Relaxed structures from a DFT study of interstitial Cr at the perfect 60° dislocation in Si (Fd-3m)

They can include metastable forms and reference structures, such as a clean host or a free molecule. Learned potentials proposed many of the starting structures, and made any amorphous part.

The defect in the dipole's cell (CrSi576, charge +1, net moment 5 μB), relaxed in r2SCAN:
577
Lattice="18.2425 -18.9558 -1.0481 21.6862 18.9558 0.6063 0 0 15.3992" pbc="T T T"
Si 23.817 -0.4 -0.184
Si 25.959 0.446 -0.183
Si 17.622 -2.762 -0.061
Si 19.826 -16.201 0.009
Si 22.111 -15.403 0.022
Si 22.254 -5.928 0.05
Si 15.474 -3.598 0.007
Si 22.087 -3.563 -0.032
Si 24.29 -2.737 -0.002
Si 15.495 -15.424 0.066
Si 15.641 -13.075 0.135
Si 22.274 -13.035 0.071
Si 24.547 -12.273 0.111
Si 17.846 -12.248 0.088
Si 17.889 -9.889 0.106
Si 24.59 -9.879 0.108
Si 20.1 -9.086 0.082
Si 13.498 -6.832 0.145
Si 20.043 -6.724 0.05
Si 26.832 -6.656 0.123
Si 15.639 -5.95 0.087
Si 29.042 -3.337 0.147
Si 11.298 -3.18 0.142
Si 13.54 -9.15 0.174
Si 26.847 -9.082 0.167
Si 29.091 -5.782 0.181
Si 11.341 -9.878 0.342
Si 10.892 -0.932 0.33
Si 31.593 -2.617 0.352
Si 9.127 -6.143 0.481
Si 38.803 -0.426 0.513
Si 32.275 -0.302 0.458
Si 34.546 0.416 0.521
Si 6.913 -6.784 0.602
Si 9.143 -3.857 0.586
Si 34.963 2.748 0.732
Si 4.992 -2.748 0.755
Si 30.79 3.854 0.911
Si 33.027 6.772 0.881
Si 5.437 -0.412 0.968
Si 7.711 0.309 1.037
Si 1.152 0.411 0.973
Si 30.81 6.139 1.003
Si 8.401 2.619 1.133
Si 28.597 9.866 1.139
Si 29.055 0.91 1.177
Si 28.638 3.161 1.342
Si 10.842 3.288 1.341
Si 10.841 5.742 1.296
Si 26.44 6.809 1.33
Si 13.088 9.058 1.315
Si 26.4 9.13 1.303
Si 24.303 13.066 1.348
Si 17.676 5.912 1.432
Si 24.295 5.936 1.393
Si 13.094 6.632 1.359
Si 19.887 6.708 1.431
Si 19.837 9.071 1.4
Si 15.344 9.858 1.374
Si 22.048 9.876 1.375
Si 22.097 12.235 1.394
Si 15.395 12.253 1.373
Si 17.669 13.018 1.412
Si 24.459 15.417 1.417
Si 15.621 2.725 1.495
Si 22.307 2.748 1.541
Si 17.829 3.546 1.515
Si 24.457 3.583 1.474
Si 17.843 15.385 1.467
Si 20.127 16.188 1.476
Si 13.974 -0.458 1.674
Si 20.535 -0.413 1.726
Si 16.112 0.388 1.663
Si 22.712 0.406 1.735
Si 27.182 -0.292 1.761
Si 18.763 -15.398 1.946
Si 18.748 -3.569 1.881
Si 25.531 -3.503 1.945
Si 14.374 -2.808 1.926
Si 20.93 -2.761 1.872
Si 16.527 -16.235 1.971
Si 18.931 -13.038 2.002
Si 21.169 -12.239 1.997
Si 21.217 -9.871 2.006
Si 16.795 -9.097 2.037
Si 23.455 -9.083 2.023
Si 16.735 -6.744 2.012
Si 23.414 -6.703 1.986
Si 18.919 -5.929 1.968
Si 25.649 -5.887 2.025
Si 12.363 -3.908 2.046
Si 27.768 -2.605 2.011
Si 14.579 -12.26 2.068
Si 14.611 -9.923 2.096
Si 27.972 -9.924 2.112
Si 30.227 -6.623 2.139
Si 12.435 -6.19 2.122
Si 32.516 -5.884 2.241
Si 10.237 -9.162 2.305
Si 32.649 -3.498 2.302
Si 34.998 -2.758 2.348
Si 31.185 0.715 2.273
Si 10.229 -6.862 2.366
Si 35.516 -0.429 2.446
Si 8.124 -2.952 2.546
Si 37.783 0.383 2.458
Si 5.865 -5.965 2.551
Si 5.938 -3.638 2.648
Si 33.963 3.62 2.674
Si 10.846 -0.899 2.775
Si 31.76 2.941 2.766
Si 34.059 5.949 2.777
Si 2.194 -0.4 2.899
Si 4.481 0.404 2.937
Si 8.568 -0.67 2.958
Si 4.955 2.741 2.994
Si 29.715 6.832 2.979
Si 29.697 9.134 3.037
Si 7.301 3.463 3.06
Si 7.42 5.855 3.093
Si 27.551 6.049 3.24
Si 9.708 6.596 3.197
Si 11.961 9.898 3.221
Si 25.31 9.931 3.223
Si 12.149 2.624 3.322
Si 14.286 5.876 3.306
Si 16.52 6.69 3.344
Si 23.19 6.727 3.317
Si 16.483 9.07 3.309
Si 23.137 9.081 3.293
Si 18.722 9.857 3.325
Si 18.776 12.226 3.335
Si 25.346 12.258 3.257
Si 21.016 13.027 3.33
Si 25.555 2.798 3.417
Si 14.395 3.493 3.384
Si 21.173 3.558 3.446
Si 27.642 3.723 3.372
Si 21.006 5.916 3.362
Si 21.195 15.387 3.39
Si 23.438 16.218 3.372
Si 12.689 0.305 3.502
Si 18.991 2.748 3.461
Si 17.22 -0.424 3.63
Si 19.383 0.401 3.623
Si 23.922 -0.391 3.682
Si 26.088 0.491 3.688
Si 22.102 -3.556 3.815
Si 17.63 -2.767 3.796
Si 24.316 -2.739 3.84
Si 19.826 -16.197 3.86
Si 15.471 -15.43 3.902
Si 22.107 -15.395 3.871
Si 22.272 -13.03 3.92
Si 17.842 -12.251 3.935
Si 20.1 -9.086 3.93
Si 20.047 -6.721 3.897
Si 15.639 -5.957 3.942
Si 22.259 -5.923 3.897
Si 15.485 -3.602 3.852
Si 11.22 -2.999 3.856
Si 15.632 -13.076 3.973
Si 24.546 -12.268 3.958
Si 17.888 -9.891 3.954
Si 24.591 -9.875 3.956
Si 26.847 -9.078 4.016
Si 13.511 -6.872 4.049
Si 26.836 -6.653 3.971
Si 29.086 -5.764 4.032
Si 29.077 -3.315 3.984
Si 13.544 -9.182 4.054
Si 11.338 -9.903 4.197
Si 31.499 -2.634 4.193
Si 32.071 -0.303 4.213
Si 9.136 -6.096 4.319
Si 34.412 0.413 4.328
Si 6.923 -6.756 4.445
Si 9.135 -3.798 4.411
Si 38.814 -0.432 4.369
Si 5.017 -2.749 4.621
Si 34.929 2.737 4.563
Si 33.016 6.745 4.738
Si 1.14 0.417 4.818
Si 30.802 3.786 4.772
Si 5.538 -0.424 4.859
Si 30.803 6.085 4.863
Si 7.882 0.288 4.975
Si 8.434 2.624 4.993
Si 28.6 9.892 4.985
Si 26.424 6.857 5.13
Si 26.395 9.168 5.126
Si 10.857 3.296 5.2
Si 10.847 5.747 5.15
Si 24.296 5.944 5.238
Si 13.097 6.635 5.211
Si 13.088 9.06 5.166
Si 15.344 9.86 5.224
Si 22.049 9.876 5.226
Si 22.099 12.236 5.246
Si 15.393 12.253 5.224
Si 24.31 13.06 5.208
Si 15.61 2.725 5.342
Si 28.718 2.982 5.322
Si 24.445 3.59 5.328
Si 17.673 5.908 5.284
Si 19.886 6.706 5.283
Si 19.837 9.071 5.251
Si 17.667 13.014 5.262
Si 17.839 15.379 5.315
Si 24.476 15.415 5.281
Si 20.122 16.184 5.323
Si 22.299 2.754 5.384
Si 17.825 3.541 5.365
Si 13.842 -0.503 5.497
Si 16.008 0.377 5.497
Si 22.71 0.411 5.549
Si 20.547 -0.414 5.557
Si 18.756 -3.572 5.733
Si 20.938 -2.761 5.718
Si 27.245 -0.319 5.679
Si 16.511 -16.233 5.812
Si 18.753 -15.402 5.794
Si 21.166 -12.242 5.848
Si 23.412 -6.707 5.836
Si 18.927 -5.93 5.818
Si 12.29 -3.739 5.809
Si 25.534 -3.51 5.796
Si 14.375 -2.811 5.763
Si 18.926 -13.042 5.852
Si 14.596 -12.275 5.923
Si 21.215 -9.874 5.856
Si 16.8 -9.096 5.887
Si 23.454 -9.087 5.873
Si 16.744 -6.741 5.862
Si 12.386 -6.064 5.938
Si 25.646 -5.892 5.875
Si 27.779 -2.638 5.858
Si 14.629 -9.949 5.955
Si 27.974 -9.918 5.96
Si 30.227 -6.614 5.984
Si 10.24 -9.144 6.145
Si 32.516 -5.871 6.088
Si 32.641 -3.481 6.121
Si 10.22 -6.841 6.205
Si 34.988 -2.755 6.189
Si 35.468 -0.419 6.249
Si 31.371 0.659 6.224
Si 37.756 0.386 6.286
Si 5.882 -5.959 6.407
Si 8.187 -2.951 6.42
Si 29.092 0.881 6.401
Si 5.984 -3.629 6.512
Si 34.003 3.626 6.534
Si 31.817 2.939 6.634
Si 34.075 5.952 6.63
Si 2.174 -0.396 6.729
Si 4.442 0.416 6.747
Si 4.954 2.747 6.836
Si 29.708 6.849 6.815
Si 8.771 -0.727 6.916
Si 7.301 3.479 6.9
Si 7.419 5.865 6.938
Si 29.701 9.149 6.876
Si 9.708 6.604 7.046
Si 27.573 3.893 7.129
Si 27.503 6.175 7.056
Si 23.142 9.084 7.144
Si 11.961 9.906 7.07
Si 25.327 9.909 7.085
Si 25.363 12.246 7.114
Si 12.152 2.592 7.181
Si 14.392 3.483 7.237
Si 14.282 5.869 7.158
Si 21.014 5.915 7.213
Si 16.516 6.687 7.195
Si 23.197 6.732 7.167
Si 16.48 9.067 7.158
Si 18.718 9.856 7.175
Si 18.771 12.223 7.185
Si 21.01 13.024 7.18
Si 21.184 15.384 7.237
Si 23.421 16.222 7.213
Si 18.993 2.748 7.311
Si 25.559 2.797 7.252
Si 21.177 3.555 7.299
Si 17.217 -0.419 7.445
Si 12.752 0.278 7.426
Si 23.818 -0.401 7.516
Si 19.393 0.4 7.452
Si 25.955 0.447 7.502
Si 17.621 -2.762 7.637
Si 19.825 -16.201 7.708
Si 22.11 -15.403 7.721
Si 20.045 -6.724 7.749
Si 22.256 -5.927 7.747
Si 15.473 -3.598 7.706
Si 22.099 -3.562 7.664
Si 24.306 -2.738 7.682
Si 15.486 -15.431 7.764
Si 15.638 -13.08 7.833
Si 22.274 -13.034 7.77
Si 17.843 -12.25 7.787
Si 24.548 -12.272 7.811
Si 17.889 -9.891 7.805
Si 24.592 -9.877 7.807
Si 20.1 -9.087 7.781
Si 13.498 -6.833 7.844
Si 26.839 -6.651 7.82
Si 15.639 -5.95 7.786
Si 29.089 -3.305 7.838
Si 11.298 -3.18 7.842
Si 13.54 -9.15 7.873
Si 26.848 -9.076 7.866
Si 29.091 -5.758 7.884
Si 11.34 -9.879 8.041
Si 31.529 -2.626 8.039
Si 10.893 -0.932 8.03
Si 32.233 -0.322 8.143
Si 9.127 -6.142 8.181
Si 38.8 -0.426 8.21
Si 34.508 0.4 8.214
Si 6.913 -6.784 8.303
Si 9.143 -3.857 8.286
Si 34.953 2.735 8.425
Si 4.992 -2.747 8.454
Si 30.796 3.843 8.593
Si 33.026 6.771 8.578
Si 5.438 -0.412 8.667
Si 7.712 0.309 8.737
Si 1.15 0.411 8.672
Si 30.812 6.129 8.699
Si 29.042 0.915 8.846
Si 8.402 2.619 8.832
Si 28.597 9.866 8.839
Si 28.64 3.164 9.031
Si 10.842 3.289 9.041
Si 10.841 5.742 8.995
Si 26.437 6.816 9.034
Si 13.086 9.061 9.014
Si 26.398 9.135 9.007
Si 24.303 13.065 9.047
Si 17.676 5.912 9.131
Si 24.294 5.939 9.092
Si 13.093 6.634 9.059
Si 19.887 6.709 9.13
Si 19.837 9.072 9.099
Si 15.343 9.86 9.073
Si 22.048 9.876 9.075
Si 22.097 12.235 9.093
Si 15.391 12.256 9.068
Si 17.666 13.019 9.112
Si 24.46 15.417 9.116
Si 15.621 2.725 9.194
Si 22.305 2.749 9.24
Si 17.828 3.546 9.214
Si 24.454 3.587 9.168
Si 17.834 15.387 9.159
Si 20.121 16.188 9.174
Si 13.974 -0.458 9.374
Si 20.533 -0.413 9.425
Si 16.112 0.388 9.362
Si 22.709 0.407 9.43
Si 27.178 -0.287 9.45
Si 18.761 -15.399 9.644
Si 18.747 -3.57 9.577
Si 25.532 -3.501 9.639
Si 14.374 -2.808 9.626
Si 20.928 -2.761 9.562
Si 16.525 -16.236 9.668
Si 18.93 -13.039 9.701
Si 21.169 -12.239 9.696
Si 21.218 -9.871 9.705
Si 16.794 -9.098 9.735
Si 23.455 -9.082 9.721
Si 16.734 -6.745 9.711
Si 23.415 -6.703 9.684
Si 18.918 -5.93 9.666
Si 25.649 -5.886 9.72
Si 12.363 -3.908 9.746
Si 27.769 -2.599 9.691
Si 14.578 -12.261 9.766
Si 14.61 -9.925 9.794
Si 27.972 -9.923 9.809
Si 30.225 -6.619 9.833
Si 12.434 -6.19 9.822
Si 32.516 -5.888 9.944
Si 32.65 -3.502 9.949
Si 10.236 -9.163 10.004
Si 34.997 -2.758 10.047
Si 31.166 0.713 9.961
Si 10.229 -6.863 10.066
Si 35.508 -0.428 10.133
Si 8.124 -2.952 10.246
Si 37.778 0.383 10.154
Si 5.865 -5.964 10.251
Si 5.938 -3.638 10.347
Si 33.962 3.617 10.367
Si 10.846 -0.899 10.475
Si 31.76 2.934 10.455
Si 34.057 5.946 10.473
Si 2.194 -0.4 10.596
Si 4.481 0.404 10.635
Si 8.569 -0.67 10.658
Si 4.955 2.741 10.693
Si 29.715 6.829 10.673
Si 29.697 9.132 10.735
Si 7.301 3.463 10.759
Si 7.42 5.855 10.792
Si 27.551 6.049 10.941
Si 9.708 6.597 10.897
Si 11.96 9.9 10.921
Si 25.309 9.933 10.925
Si 12.149 2.624 11.021
Si 14.286 5.876 11.005
Si 16.52 6.69 11.044
Si 23.189 6.727 11.017
Si 16.483 9.071 11.007
Si 23.137 9.082 10.993
Si 18.722 9.858 11.024
Si 18.776 12.226 11.033
Si 25.345 12.259 10.958
Si 21.016 13.027 11.029
Si 25.55 2.803 11.112
Si 14.395 3.493 11.083
Si 21.172 3.559 11.145
Si 27.64 3.721 11.059
Si 21.006 5.917 11.061
Si 21.195 15.387 11.086
Si 23.437 16.219 11.069
Si 12.689 0.305 11.202
Si 18.99 2.748 11.16
Si 17.219 -0.424 11.329
Si 19.381 0.401 11.322
Si 23.915 -0.387 11.381
Si 26.08 0.496 11.372
Si 22.087 -3.558 11.508
Si 17.63 -2.768 11.494
Si 24.295 -2.737 11.519
Si 19.826 -16.197 11.558
Si 15.476 -15.426 11.601
Si 22.108 -15.395 11.57
Si 22.272 -13.03 11.619
Si 17.843 -12.25 11.635
Si 20.099 -9.086 11.628
Si 20.044 -6.722 11.595
Si 15.638 -5.958 11.641
Si 22.256 -5.925 11.594
Si 15.484 -3.603 11.551
Si 11.22 -3 11.556
Si 15.633 -13.073 11.671
Si 24.546 -12.268 11.657
Si 17.888 -9.89 11.653
Si 24.59 -9.876 11.655
Si 26.847 -9.08 11.714
Si 13.51 -6.874 11.749
Si 26.832 -6.654 11.667
Si 29.087 -5.773 11.737
Si 29.046 -3.323 11.674
Si 13.542 -9.184 11.753
Si 11.336 -9.906 11.896
Si 31.559 -2.644 11.877
Si 32.084 -0.284 11.9
Si 9.136 -6.097 12.018
Si 34.433 0.422 12.029
Si 6.923 -6.757 12.144
Si 9.135 -3.799 12.11
Si 38.814 -0.431 12.063
Si 5.016 -2.749 12.321
Si 34.934 2.746 12.26
Si 33.014 6.74 12.435
Si 1.141 0.418 12.515
Si 30.802 3.782 12.457
Si 5.538 -0.424 12.558
Si 30.798 6.084 12.561
Si 7.881 0.288 12.675
Si 8.434 2.625 12.693
Si 28.599 9.89 12.683
Si 10.847 5.747 12.849
Si 26.425 6.854 12.83
Si 26.395 9.166 12.827
Si 10.857 3.296 12.9
Si 24.295 5.944 12.938
Si 13.098 6.634 12.91
Si 13.089 9.059 12.864
Si 15.345 9.857 12.924
Si 22.049 9.876 12.926
Si 22.099 12.237 12.946
Si 15.397 12.25 12.922
Si 24.309 13.062 12.909
Si 15.61 2.724 13.042
Si 28.721 2.971 13.006
Si 24.443 3.589 13.027
Si 17.673 5.908 12.983
Si 19.886 6.705 12.983
Si 19.837 9.07 12.951
Si 17.67 13.013 12.962
Si 17.846 15.378 13.008
Si 24.475 15.416 12.98
Si 20.126 16.184 13.021
Si 22.297 2.755 13.084
Si 17.825 3.54 13.065
Si 13.842 -0.504 13.197
Si 16.008 0.376 13.197
Si 22.707 0.413 13.25
Si 20.545 -0.414 13.257
Si 18.753 -3.573 13.433
Si 20.934 -2.761 13.417
Si 27.224 -0.318 13.371
Si 16.514 -16.23 13.511
Si 18.756 -15.402 13.493
Si 21.166 -12.243 13.547
Si 23.401 -6.714 13.535
Si 18.927 -5.931 13.517
Si 12.29 -3.74 13.509
Si 25.453 -3.537 13.488
Si 14.376 -2.812 13.463
Si 27.675 -2.673 13.538
Si 18.926 -13.042 13.551
Si 14.597 -12.274 13.622
Si 21.212 -9.876 13.556
Si 16.8 -9.096 13.586
Si 23.45 -9.092 13.572
Si 16.743 -6.742 13.562
Si 12.386 -6.065 13.638
Si 25.638 -5.911 13.574
Si 14.628 -9.948 13.655
Si 27.973 -9.919 13.66
Si 30.233 -6.62 13.682
Si 10.239 -9.146 13.844
Si 32.521 -5.88 13.789
Si 32.681 -3.489 13.823
Cr 30.03 -1.62 13.757
Si 10.22 -6.843 13.905
Si 35.018 -2.749 13.89
Si 35.483 -0.413 13.949
Si 31.419 0.694 13.932
Si 37.768 0.388 13.985
Si 5.882 -5.959 14.106
Si 8.186 -2.951 14.119
Si 29.092 0.881 14.142
Si 5.983 -3.629 14.212
Si 34.011 3.628 14.236
Si 31.81 2.984 14.341
Si 34.074 5.955 14.331
Si 2.173 -0.395 14.427
Si 4.442 0.416 14.446
Si 4.954 2.747 14.535
Si 29.708 6.848 14.514
Si 8.77 -0.727 14.615
Si 7.301 3.479 14.6
Si 7.418 5.865 14.637
Si 29.7 9.149 14.575
Si 9.708 6.603 14.745
Si 27.579 3.873 14.827
Si 27.507 6.161 14.751
Si 23.142 9.084 14.844
Si 11.964 9.9 14.769
Si 25.327 9.909 14.785
Si 25.363 12.246 14.814
Si 12.151 2.592 14.88
Si 14.392 3.483 14.937
Si 14.282 5.868 14.857
Si 21.014 5.915 14.913
Si 16.516 6.685 14.895
Si 23.198 6.73 14.868
Si 16.481 9.066 14.858
Si 18.719 9.855 14.875
Si 18.773 12.222 14.885
Si 21.012 13.024 14.879
Si 21.186 15.384 14.936
Si 23.422 16.223 14.913
Si 18.993 2.747 15.011
Si 25.556 2.794 14.952
Si 21.177 3.555 15
Si 17.217 -0.42 15.145
Si 12.752 0.278 15.125
Si 19.393 0.4 15.153
